Relaxed crystal structures

CdIn2SiP4 (I-4), relaxed in HSE06:
{"group": "I-4", "cell": {"a": 5.709, "c": 11.479}, "sites": [["In", "2a", 0, 0, 0], ["Cd", "2c", 0, 0.5, 0.25], ["Si", "2b", 0, 0, 0.5], ["In", "2d", 0, 0.5, 0.75], ["P", "8g", 0.2255, 0.227, 0.6165]]}

LiCd2AlTe4 (I-42m), relaxed in HSE06:
{"group": "I-42m", "cell": {"a": 6.48, "c": 12.425}, "sites": [["Al", "2a", 0, 0, 0], ["Li", "2b", 0, 0, 0.5], ["Cd", "4d", 0, 0.5, 0.25], ["Te", "8i", 0.2399, 0.2399, 0.1156]]}

LiCd2GaTe4 (I-4), relaxed in HSE06:
{"group": "I-4", "cell": {"a": 6.362, "c": 12.791}, "sites": [["Cd", "2a", 0, 0, 0], ["Li", "2c", 0, 0.5, 0.25], ["Ga", "2b", 0, 0, 0.5], ["Cd", "2d", 0, 0.5, 0.75], ["Te", "8g", 0.2431, 0.2277, 0.6231]]}

KYCdTe3 (Cmcm), relaxed in HSE06:
{"group": "Cmcm", "cell": {"a": 4.483, "b": 16.04, "c": 11.827}, "sites": [["K", "4c", 0, 0.7552, 0.25], ["Y", "4a", 0, 0, 0], ["Cd", "4c", 0, 0.4656, 0.25], ["Te", "8f", 0, 0.3714, 0.0517], ["Te", "4c", 0, 0.0754, 0.25]]}

CdIn2SiP4 (Pmn21), relaxed in HSE06:
{"group": "Pmn2_1", "cell": {"a": 8.148, "b": 6.931, "c": 6.641}, "sites": [["In", "4b", 0.2529, 0.3264, 0], ["Cd", "2a", 0, 0.8468, -0.0027], ["Si", "2a", 0, 0.1773, 0.4968], ["P", "2a", 0, 0.1837, 0.8364], ["P", "2a", 0, 0.8706, 0.3849], ["P", "4b", 0.2294, 0.3228, 0.3845]]}

CdIn2SiP4 (I-42m), relaxed in HSE06:
{"group": "I-42m", "cell": {"a": 5.799, "c": 11.14}, "sites": [["Si", "2a", 0, 0, 0], ["Cd", "2b", 0, 0, 0.5], ["In", "4d", 0, 0.5, 0.25], ["P", "8i", 0.2259, 0.2259, 0.1159]]}

CdIn2GeP4 (Pmn21), relaxed in HSE06:
{"group": "Pmn2_1", "cell": {"a": 8.21, "b": 7.01, "c": 6.696}, "sites": [["In", "4b", 0.2526, 0.3282, 0], ["Cd", "2a", 0, 0.8444, 0.9981], ["Ge", "2a", 0, 0.1757, 0.4977], ["P", "2a", 0, 0.1807, 0.8466], ["P", "2a", 0, 0.8616, 0.383], ["P", "4b", 0.2349, 0.3258, 0.3819]]}

MgCd3Te4 (P-43m), relaxed in HSE06:
{"group": "P-43m", "cell": {"a": 6.535}, "sites": [["Mg", "1a", 0, 0, 0], ["Cd", "3c", 0, 0.5, 0.5], ["Te", "4e", 0.2475, 0.2475, 0.2475]]}

CdInAlGeP4 (I-4), relaxed in r2SCAN:
{"group": "I-4", "cell": {"a": 5.699, "c": 11.168}, "sites": [["In", "2a", 0, 0, 0], ["Cd", "2c", 0, 0.5, 0.25], ["Ge", "2b", 0, 0, 0.5], ["Al", "2d", 0, 0.5, 0.75], ["P", "8g", 0.2191, 0.2461, 0.6253]]}

CdInAlGeP4 (I-4), relaxed in HSE06:
{"group": "I-4", "cell": {"a": 5.694, "c": 11.181}, "sites": [["In", "2a", 0, 0, 0], ["Cd", "2c", 0, 0.5, 0.25], ["Ge", "2b", 0, 0, 0.5], ["Al", "2d", 0, 0.5, 0.75], ["P", "8g", 0.2193, 0.2464, 0.625]]}

CdGaAlGeP4 (I-4), relaxed in r2SCAN:
{"group": "I-4", "cell": {"a": 5.536, "c": 11.163}, "sites": [["Ga", "2a", 0, 0, 0], ["Cd", "2c", 0, 0.5, 0.25], ["Ge", "2b", 0, 0, 0.5], ["Al", "2d", 0, 0.5, 0.75], ["P", "8g", 0.2339, 0.2594, 0.62]]}

CdGaAlSiP4 (I-4), relaxed in r2SCAN:
{"group": "I-4", "cell": {"a": 5.48, "c": 11.097}, "sites": [["Ga", "2a", 0, 0, 0], ["Cd", "2c", 0, 0.5, 0.25], ["Si", "2b", 0, 0, 0.5], ["Al", "2d", 0, 0.5, 0.75], ["P", "8g", 0.2269, 0.2527, 0.6173]]}

CdGaAlSnP4 (I-4), relaxed in HSE06:
{"group": "I-4", "cell": {"a": 5.67, "c": 11.317}, "sites": [["Ga", "2a", 0, 0, 0], ["Cd", "2c", 0, 0.5, 0.25], ["Sn", "2b", 0, 0, 0.5], ["Al", "2d", 0, 0.5, 0.75], ["P", "8g", 0.2468, 0.274, 0.625]]}

CdInAlGeP4 (Pc), relaxed in HSE06:
{"group": "Pn", "cell": {"a": 8.061, "b": 6.858, "c": 6.569, "beta": 89.9}, "sites": [["Cd", "2a", 0.624, 0.8415, 0], ["Ge", "2a", 0.126, 0.8235, -0.0012], ["In", "2a", 0.3776, 0.665, 0.5004], ["Al", "2a", 0.8734, 0.6737, 0.4996], ["P", "2a", 0.1139, 0.8115, 0.3542], ["P", "2a", 0.6373, 0.8528, 0.3909], ["P", "2a", 0.8905, 0.6809, 0.8617], ["P", "2a", 0.3602, 0.6554, 0.8891]]}
